Relaxed surfaces of CuTa3 (Pm-3n)

Miller indices refer to the conventional cell with roughly a = 5.1 Å. A slab's termination, or an adsorbate's site, needn't be the most stable one. Unless it was free, the lattice is the bulk crystal's, which may come from another functional.

A (111) slab (16 Cu and 48 Ta atoms), relaxed in r2SCAN:
64
Lattice="7.2116 0 0 0 12.4908 0 0 0 26.6764" pbc="T T F"
Cu 0.005 0.001 7.806
Ta 4.17 0.476 8.354
Ta 1.944 2.365 8.352
Ta 4.687 3.297 8.352
Ta 0.525 6.793 8.356
Ta 5.602 8.673 8.358
Ta 1.096 9.634 8.361
Cu 0.008 4.181 8.991
Cu 3.599 10.394 9.014
Ta 1.815 0.114 9.719
Ta 6.208 1.505 9.713
Ta 2.822 4.616 9.706
Ta 5.391 6.383 9.697
Ta 2.589 7.737 9.708
Ta 6.408 10.876 9.716
Cu 3.603 2.071 10.504
Cu 0.001 8.339 10.509
Ta 5.382 4.143 11.044
Ta 0.896 5.766 11.047
Ta 0.937 2.605 11.067
Ta 4.531 8.83 11.062
Ta 1.783 10.388 11.09
Ta 4.494 11.991 11.083
Cu 0.001 0 11.905
Cu 3.603 6.245 11.914
Ta 2.713 0.521 12.615
Ta 5.418 2.09 12.603
Ta 2.704 3.65 12.596
Ta 6.299 6.757 12.59
Ta 1.804 8.324 12.604
Ta 6.301 9.885 12.611
Cu 0.002 4.172 13.325
Cu 3.604 10.401 13.352
Ta 0.893 1.561 14.062
Ta 4.516 4.688 14.066
Ta 1.802 6.249 14.073
Ta 4.518 7.816 14.086
Ta 0.902 10.923 14.08
Ta 5.399 12.483 14.073
Cu 3.605 2.081 14.771
Cu 0.003 8.328 14.762
Ta 6.324 2.582 15.594
Ta 1.823 4.185 15.587
Ta 6.286 5.742 15.615
Ta 2.71 8.806 15.629
Ta 5.435 10.43 15.633
Ta 2.669 11.968 15.61
Cu 0.003 0.011 16.172
Cu 3.605 6.233 16.167
Ta 4.609 0.577 16.964
Ta 1.791 1.968 16.958
Ta 4.41 3.697 16.961
Ta 1.016 6.835 16.969
Ta 5.427 8.189 16.98
Ta 0.784 9.957 16.971
Cu 0.007 4.178 17.662
Cu 3.597 10.392 17.686
Ta 6.648 1.606 18.323
Ta 2.51 4.938 18.315
Ta 5.215 5.9 18.319
Ta 3.081 7.779 18.32
Ta 6.13 11.275 18.325
Ta 1.661 12.208 18.325
Cu 3.601 2.081 18.87

A (111) slab (8 Cu and 24 Ta atoms), relaxed in r2SCAN with the first 12 atoms held:
32
Lattice="7.2116 0 0 3.6058 6.2454 0 0 0 25.9404" pbc="T T F"
Ta 2.704 0.52 11.13
Ta 5.409 2.082 11.13
Ta 2.704 3.643 11.13
Cu 0 0 11.866
Ta 8.113 2.602 12.602
Ta 5.409 4.164 12.602
Ta 8.113 5.725 12.602
Cu 3.606 2.082 13.338
Ta 1.803 0 14.074
Ta 6.31 1.561 14.074
Ta 2.704 4.684 14.074
Cu 7.212 4.164 14.81
Cu 0 0 7.828
Ta 6.122 2.869 8.375
Ta 8.878 3.868 8.375
Ta 6.635 5.754 8.375
Cu 3.606 2.082 9.041
Ta 8.025 1.63 9.725
Ta 4.611 4.726 9.725
Ta 8.999 6.134 9.725
Cu 7.212 4.164 10.511
Ta 4.54 0.512 15.624
Ta 1.779 2.058 15.624
Ta 4.498 3.675 15.624
Cu 0 0 16.168
Ta 6.432 2.545 16.974
Ta 9.003 4.297 16.974
Ta 6.2 5.648 16.974
Cu 3.606 2.082 17.691
Ta 5.599 0.331 18.317
Ta 1.093 1.231 18.317
Ta 4.125 4.683 18.317

A (211) slab (10 Cu and 30 Ta atoms), relaxed in r2SCAN:
40
Lattice="7.2116 0 0 0 8.8323 0 0 0 24.2681" pbc="T T F"
Ta 2.496 3.909 7.709
Ta 4.716 8.325 7.709
Ta 1.968 0.464 8.045
Ta 5.244 4.88 8.045
Cu 7.135 2.871 8.159
Cu 0.077 7.287 8.159
Ta 4.317 2.208 8.563
Ta 2.895 6.624 8.563
Ta 6.293 0.745 9.556
Ta 0.918 5.161 9.556
Ta 1.839 2.186 9.981
Ta 5.372 6.602 9.981
Cu 3.579 4.403 10.154
Cu 3.632 8.819 10.154
Ta 6.246 3.717 10.561
Ta 0.965 8.133 10.561
Ta 4.493 2.202 11.59
Ta 2.719 6.618 11.59
Cu 0 1.472 12.134
Ta 1.752 3.68 12.134
Cu 0 5.888 12.134
Ta 5.459 8.096 12.134
Ta 2.719 0.742 12.678
Ta 4.493 5.158 12.678
Ta 6.246 3.644 13.707
Ta 0.965 8.06 13.707
Cu 3.579 2.957 14.114
Cu 3.632 7.373 14.114
Ta 5.372 0.758 14.288
Ta 1.839 5.174 14.288
Ta 0.918 2.199 14.712
Ta 6.293 6.615 14.712
Ta 2.895 0.736 15.705
Ta 4.317 5.153 15.705
Cu 0.077 0.074 16.109
Cu 7.135 4.49 16.109
Ta 5.244 2.48 16.223
Ta 1.968 6.896 16.223
Ta 2.496 3.451 16.559
Ta 4.716 7.867 16.559

A (100) slab (6 Cu and 18 Ta atoms, net moment 0.2 μB), relaxed in r2SCAN with the first 8 atoms held:
24
Lattice="5.0994 0 0 0 5.0994 0 0 0 28.9232" pbc="T T F"
Cu 0 0 12.549
Ta 2.55 1.275 12.549
Ta 2.55 3.825 12.549
Ta 0 2.55 13.824
Ta 1.275 0 15.099
Ta 3.825 0 15.099
Cu 2.55 2.55 15.099
Ta 0 2.55 16.374
Cu 0 0 7.589
Ta 2.55 1.28 7.687
Ta 2.55 3.82 7.687
Ta 0 2.55 8.564
Ta 1.288 0 10.024
Ta 3.812 0 10.024
Cu 2.55 2.55 10.073
Ta 0 2.55 11.25
Cu 0 0 17.627
Ta 2.55 1.262 17.652
Ta 2.55 3.837 17.652
Ta 0 2.55 18.966
Ta 1.244 0 20.115
Ta 3.856 0 20.115
Cu 2.55 2.55 20.291
Ta 0 2.55 21.405

A (110) slab (6 Cu and 18 Ta atoms, net moment 1 μB), relaxed in r2SCAN with the first 8 atoms held:
24
Lattice="5.0994 0 0 0 7.2116 0 0 0 24.8159" pbc="T T F"
Cu 2.55 0 11.056
Cu 0 3.606 11.056
Ta 2.55 4.507 11.957
Ta 0 6.31 11.957
Ta 1.275 1.803 12.859
Ta 3.825 1.803 12.859
Ta 0 4.507 13.76
Ta 2.55 6.31 13.76
Cu 0 0.031 7.77
Cu 2.55 3.575 7.77
Ta 2.55 0.691 8.394
Ta 0 2.914 8.394
Ta 1.275 5.409 9.365
Ta 3.825 5.409 9.365
Ta 0 0.977 10.134
Ta 2.55 2.629 10.134
Cu 0 0.06 14.582
Cu 2.55 3.545 14.582
Ta 2.55 0.932 15.684
Ta 0 2.674 15.684
Ta 1.275 5.409 16.271
Ta 3.825 5.409 16.271
Ta 0 0.561 17.174
Ta 2.55 3.045 17.174

A (210) slab (20 Cu and 60 Ta atoms, net moment 8.8 μB), relaxed in r2SCAN:
80
Lattice="5.0994 0 0 0 22.805 0 0 0 26.3025" pbc="T T F"
Cu 0 22.649 7.721
Ta 0 4.76 8.241
Ta 0 16.21 8.243
Ta 2.55 0.342 8.574
Ta 2.55 6.144 8.648
Ta 2.55 11.637 8.562
Cu 2.55 14.809 8.616
Cu 2.55 3.374 8.659
Ta 2.55 17.577 8.66
Ta 1.313 9.061 8.828
Ta 3.786 9.061 8.828
Ta 1.304 20.472 8.834
Ta 3.795 20.472 8.834
Ta 0 2.335 9.157
Ta 0 13.78 9.151
Cu 0 6.877 9.781
Cu 0 18.295 9.802
Ta 0 11.401 10.129
Ta 0 0.035 10.274
Ta 2.55 13.047 10.711
Ta 2.55 1.64 10.807
Ta 1.264 4.568 10.846
Ta 3.835 4.568 10.846
Ta 1.263 15.976 10.845
Ta 3.836 15.976 10.845
Ta 2.55 7.436 10.893
Ta 2.55 18.852 10.913
Cu 2.55 10.275 10.961
Cu 2.55 21.684 10.966
Ta 0 9.173 11.521
Ta 0 20.572 11.546
Cu 0 13.66 11.913
Cu 0 2.279 11.962
Ta 0 6.82 12.583
Ta 0 18.234 12.604
Ta 2.55 2.855 13.083
Ta 1.276 11.416 13.122
Ta 3.824 11.416 13.122
Ta 2.55 14.235 13.051
Cu 2.55 5.701 13.151
Ta 2.55 8.547 13.219
Cu 2.55 17.104 13.151
Ta 1.276 22.792 13.181
Ta 3.824 22.792 13.181
Ta 2.55 19.973 13.251
Ta 0 4.583 13.719
Ta 0 15.974 13.699
Cu 0 9.123 14.341
Cu 0 20.547 14.389
Ta 0 2.23 14.782
Ta 0 13.636 14.756
Cu 2.55 1.127 15.341
Cu 2.55 12.524 15.336
Ta 2.55 3.966 15.41
Ta 2.55 15.356 15.39
Ta 1.264 6.835 15.456
Ta 3.835 6.835 15.456
Ta 2.55 9.763 15.496
Ta 1.263 18.231 15.458
Ta 3.836 18.231 15.458
Ta 2.55 21.16 15.591
Ta 0 11.368 16.028
Ta 0 0.001 16.174
Cu 0 4.525 16.522
Cu 0 15.912 16.501
Ta 0 9.067 17.146
Ta 0 20.427 17.152
Ta 1.313 2.342 17.474
Ta 3.786 2.342 17.474
Ta 1.304 13.736 17.469
Ta 3.795 13.736 17.469
Cu 2.55 8.028 17.644
Ta 2.55 16.63 17.643
Ta 2.55 5.259 17.654
Ta 2.55 11.061 17.728
Cu 2.55 19.398 17.686
Ta 2.55 22.57 17.741
Ta 0 6.642 18.061
Ta 0 17.997 18.059
Cu 0 11.559 18.582

A (221) slab (14 Cu and 42 Ta atoms), relaxed in r2SCAN with the first 21 atoms held:
56
Lattice="7.2116 0 0 3.6058 10.8174 0 0 0 26.7985" pbc="T T F"
Ta 1.803 5.409 11.275
Cu 7.212 1.202 11.699
Ta 6.31 3.906 11.699
Ta 4.507 9.315 11.699
Ta 9.014 7.813 12.124
Ta 2.704 0.901 12.549
Cu 3.606 3.606 12.549
Ta 4.507 6.31 12.549
Ta 9.014 10.216 12.974
Ta 8.113 3.305 13.399
Cu 7.212 6.01 13.399
Ta 6.31 8.714 13.399
Ta 5.409 1.803 13.824
Ta 0.901 0.3 14.249
Ta 2.704 5.709 14.249
Cu 3.606 8.413 14.249
Ta 5.409 4.207 14.674
Cu 3.606 0 15.099
Ta 2.704 2.704 15.099
Ta 8.113 8.113 15.099
Ta 5.409 6.611 15.524
Ta 3.092 8.046 7.632
Cu 3.63 10.78 7.805
Ta 5.185 6.296 8.137
Ta 2.484 5.363 8.415
Ta 7.823 10.572 8.425
Cu 3.566 2.487 8.568
Ta 5.453 8.865 8.845
Ta 6.535 2.294 9.247
Cu 7.202 4.876 9.25
Ta 8.212 7.669 9.17
Ta 1.822 0.546 9.698
Ta 4.41 4.541 10.036
Ta 9.833 9.92 9.951
Cu 3.58 7.23 10.125
Ta 1.782 2.997 10.486
Ta 4.576 1.433 10.788
Ta 6.278 6.925 10.785
Cu 7.208 9.602 10.932
Cu 7.203 2.417 15.86
Ta 8.133 5.112 16.011
Ta 9.839 10.604 16.01
Ta 5.429 9.034 16.307
Cu 3.628 4.809 16.66
Ta 2.805 7.495 16.759
Ta 4.529 2.072 16.932
Ta 1.822 0.68 17.109
Cu 7.215 7.147 17.549
Ta 7.89 9.724 17.516
Ta 6.19 4.327 17.632
Ta 1.755 3.176 17.924
Cu 3.647 9.552 18.228
Ta 6.656 1.451 18.336
Ta 4.733 6.661 18.381
Ta 2.029 5.745 18.653
Ta 4.08 3.98 19.138

A (321) slab (16 Cu and 48 Ta atoms), relaxed in r2SCAN with the first 24 atoms held:
64
Lattice="8.8323 0 0 2.9441 11.0159 0 0 0 25.8029" pbc="T T F"
Ta 5.152 5.705 11.198
Ta 3.68 8.459 11.198
Ta 8.096 1.967 11.539
Ta 9.568 7.475 11.539
Cu 5.888 10.229 11.539
Cu 10.304 10.229 11.539
Ta 5.152 0.984 11.879
Ta 3.68 3.738 11.879
Ta 2.208 1.77 12.561
Ta 9.568 4.524 12.561
Ta 6.624 3.541 12.901
Cu 2.944 6.295 12.901
Cu 7.36 6.295 12.901
Ta 8.096 9.049 12.901
Ta 5.152 8.065 13.242
Ta 3.68 10.819 13.242
Ta 6.624 0.59 13.924
Ta 11.04 8.852 13.924
Cu 4.416 2.361 14.264
Cu 8.832 2.361 14.264
Ta 5.152 5.115 14.264
Ta 6.624 10.622 14.264
Ta 2.208 4.131 14.605
Ta 9.568 6.885 14.605
Ta 5.413 2.571 7.672
Cu 4.326 0.033 7.788
Cu 8.782 0.103 7.808
Ta 1.939 2.019 7.883
Ta 9.795 4.694 8.075
Ta 6.35 5.185 8.52
Ta 8.085 2.749 8.604
Ta 3.678 4.114 8.862
Ta 5.221 9.552 8.942
Cu 4.319 6.974 8.962
Cu 8.774 7.05 8.998
Ta 10.852 8.841 9.2
Ta 6.638 0.638 9.295
Ta 3.608 1.391 9.789
Ta 8.1 9.627 9.93
Ta 0.819 0.351 10.16
Ta 2.223 5.851 10.213
Cu 1.457 3.133 10.285
Cu 5.845 3.132 10.27
Ta 8.058 4.863 10.456
Ta 6.619 7.661 10.52
Ta 8.078 4.924 15.268
Ta 6.66 7.7 15.34
Cu 4.416 9.455 15.495
Cu 8.88 9.462 15.512
Ta 3.648 6.738 15.582
Ta 2.155 1.214 15.737
Ta 6.606 2.933 15.875
Ta 8.144 0.284 16.122
Ta 5.095 0.933 16.507
Ta 3.864 3.758 16.562
Ta 9.438 3.067 16.78
Cu 5.949 5.515 16.81
Cu 1.577 5.619 16.842
Ta 11.034 8.516 16.935
Ta 6.663 9.778 17.172
Ta 8.384 7.403 17.282
Ta 4.91 7.859 17.706
Ta 4.072 10.503 17.878
Ta 9.297 10.054 18.078

A (310) slab (14 Cu and 42 Ta atoms, net moment 5.1 μB), relaxed in r2SCAN with the first 20 atoms held:
56
Lattice="5.0994 0 0 0 16.1256 0 0 0 25.7848" pbc="T T F"
Cu 0 1.613 11.078
Cu 2.55 9.675 11.078
Ta 0 8.466 11.481
Ta 2.55 12.497 11.481
Ta 1.275 15.319 11.885
Ta 3.825 15.319 11.885
Ta 2.55 2.016 12.288
Ta 0 6.047 12.288
Cu 2.55 4.838 12.691
Cu 0 12.9 12.691
Ta 0 3.628 13.094
Ta 2.55 7.66 13.094
Ta 1.275 10.482 13.497
Ta 3.825 10.482 13.497
Ta 0 1.209 13.9
Ta 2.55 13.304 13.9
Cu 2.55 0 14.303
Cu 0 8.063 14.303
Ta 2.55 2.822 14.707
Ta 0 14.916 14.707
Ta 2.55 0.38 7.532
Ta 0 4.582 7.737
Cu 2.55 3.139 7.913
Cu 0 11.141 8.143
Ta 0 2.015 8.277
Ta 2.55 5.9 8.251
Ta 1.307 8.805 8.823
Ta 3.792 8.805 8.823
Ta 2.55 11.533 9.037
Ta 0 15.788 9.116
Cu 0 6.493 9.481
Cu 2.55 14.511 9.451
Ta 2.55 1.187 9.844
Ta 0 13.34 9.945
Ta 1.263 4.057 10.26
Ta 3.836 4.057 10.26
Ta 2.55 6.862 10.641
Ta 0 10.915 10.687
Ta 1.263 5.625 15.122
Ta 3.836 5.625 15.122
Ta 0 12.457 15.464
Ta 2.55 8.503 15.614
Cu 2.55 11.293 15.794
Cu 0 3.151 15.906
Ta 0 10.038 16.395
Ta 2.55 14.193 16.42
Ta 1.3 0.807 16.57
Ta 3.799 0.807 16.57
Ta 2.55 3.726 17.103
Ta 0 7.568 17.075
Cu 0 14.54 17.37
Cu 2.55 6.48 17.474
Ta 0 5.054 17.676
Ta 2.55 9.589 17.956
Ta 1.29 12.139 18.041
Ta 3.809 12.139 18.041
